Relaxed point defects in Ni3Ge2 (P63/m)

Each is one defect in a periodic cell, named by the atoms that it adds and removes. Nearby atoms may have rearranged, and its site needn't be the most stable one. Unless it was free, the lattice is the bulk crystal's, which may come from another functional.

One interstitial C atom (CGe48Ni72), relaxed in r2SCAN with the lattice free:
121
Lattice="0.0231 -0.0143 -9.8926 -6.6559 -11.5284 -0.001 -6.6575 11.5293 0.0321" pbc="T T T"
Ni -6.593 -3.865 -9.864
Ni -6.693 0.076 -9.834
Ni -6.598 3.857 -9.84
C -7.467 -7.68 -9.227
Ni -7.818 -1.862 -8.689
Ni -4.407 0.019 -8.677
Ge -2.044 0.049 -8.718
Ge -8.962 0.159 -8.662
Ni -11.013 3.824 -8.685
Ge -5.62 9.73 -8.694
Ni -7.742 -5.926 -8.631
Ge -5.465 -5.712 -8.649
Ge -8.866 -3.861 -8.606
Ge -5.546 -1.911 -8.627
Ge -5.642 2.013 -8.615
Ge -2.853 3.79 -8.579
Ge -8.688 3.882 -8.568
Ge -5.605 5.678 -8.623
Ge -8.657 7.74 -8.647
Ni -4.476 7.729 -8.628
Ni -4.293 -3.765 -8.507
Ge -12.029 1.568 -8.325
Ni -6.634 -7.946 -7.596
Ni -6.678 -3.852 -7.392
Ni -10.039 -1.868 -7.402
Ni -3.103 -1.773 -7.434
Ni -6.613 -0.074 -7.358
Ni -3.252 1.788 -7.399
Ni -9.874 1.948 -7.429
Ni -6.625 3.87 -7.372
Ni -9.967 5.713 -7.377
Ni -3.357 5.805 -7.408
Ni -6.631 7.827 -7.386
Ni -6.681 11.398 -7.384
Ge -4.607 -7.713 -6.258
Ni -8.79 -7.699 -6.242
Ni -2.251 -3.795 -6.24
Ge -11.007 -3.674 -6.163
Ge -7.668 -2.03 -6.175
Ge -4.327 -0.154 -6.18
Ni -8.894 -0.056 -6.169
Ge -1.044 1.764 -6.234
Ni -5.481 1.866 -6.174
Ge -7.76 5.786 -6.16
Ge -7.726 -5.633 -6.149
Ge -4.574 -3.892 -6.125
Ge -11.238 -0.034 -6.138
Ge -7.755 1.911 -6.149
Ni -8.943 3.844 -6.059
Ni -5.505 5.847 -6.126
Ge -7.683 9.704 -6.072
Ge -4.399 3.853 -5.999
Ni -6.637 -7.719 -5.043
Ni -3.303 -1.926 -4.96
Ni -0.003 0.017 -4.963
Ni -10.128 1.813 -4.964
Ni -9.921 -5.731 -4.947
Ni -3.298 -5.705 -4.927
Ni -6.634 -3.857 -4.928
Ni -10.071 -1.881 -4.922
Ni -6.659 0.075 -4.891
Ni -3.208 1.873 -4.946
Ni -6.644 3.829 -4.89
Ni -6.658 7.755 -4.918
Ni -11.071 3.78 -3.79
Ge -5.518 -5.784 -3.679
Ge -8.876 -3.837 -3.728
Ge -5.524 -1.9 -3.721
Ge -12.254 -1.818 -3.739
Ni -7.802 -1.835 -3.747
Ge -2.067 -0.002 -3.735
Ni -4.39 0.054 -3.709
Ge -8.967 0.161 -3.702
Ge -12.262 1.771 -3.704
Ge -5.626 2.038 -3.661
Ge -2.222 3.676 -3.723
Ge -8.751 3.874 -3.654
Ge -5.589 5.615 -3.674
Ge -8.684 7.715 -3.691
Ni -4.483 7.659 -3.668
Ni -7.76 -5.83 -3.639
Ni -4.343 -3.833 -3.617
Ni -6.637 -7.874 -2.558
Ni -10.01 -1.919 -2.458
Ni -3.191 -1.828 -2.48
Ni -9.938 1.969 -2.499
Ni -3.304 1.995 -2.485
Ni -3.325 5.588 -2.499
Ni -6.646 11.431 -2.483
Ni -6.649 -3.757 -2.442
Ni -6.613 -0.056 -2.415
Ni -6.741 3.854 -2.429
Ni -9.971 5.706 -2.435
Ni -6.64 7.85 -2.436
Ge -1.229 1.603 -1.41
Ge -4.59 -7.638 -1.324
Ge -7.911 -5.387 -1.266
Ni -2.231 -3.78 -1.273
Ge -11.245 -0.02 -1.315
Ni -8.918 -0.024 -1.26
Ni -5.501 5.816 -1.26
Ge -4.56 -3.813 -1.194
Ge -11.034 -3.66 -1.209
Ge -7.683 -1.997 -1.216
Ge -4.352 -0.13 -1.237
Ge -7.799 1.936 -1.193
Ni -5.528 1.894 -1.23
Ge -4.308 3.838 -1.215
Ge -7.769 5.783 -1.226
Ge -7.671 9.741 -1.142
Ni -8.971 3.854 -1.036
Ni -8.5 -7.647 -0.916
Ni -6.295 -8.713 -0.167
Ni -9.989 -5.635 -0.026
Ni -3.376 -5.648 -0.006
Ni -3.257 -1.877 -0.007
Ni -10.115 -1.805 0.02
Ni -13.27 0.07 0.009
Ni -10.255 1.798 -0.043
Ni -3.306 1.859 -0.021
Ni -6.658 7.719 0.02
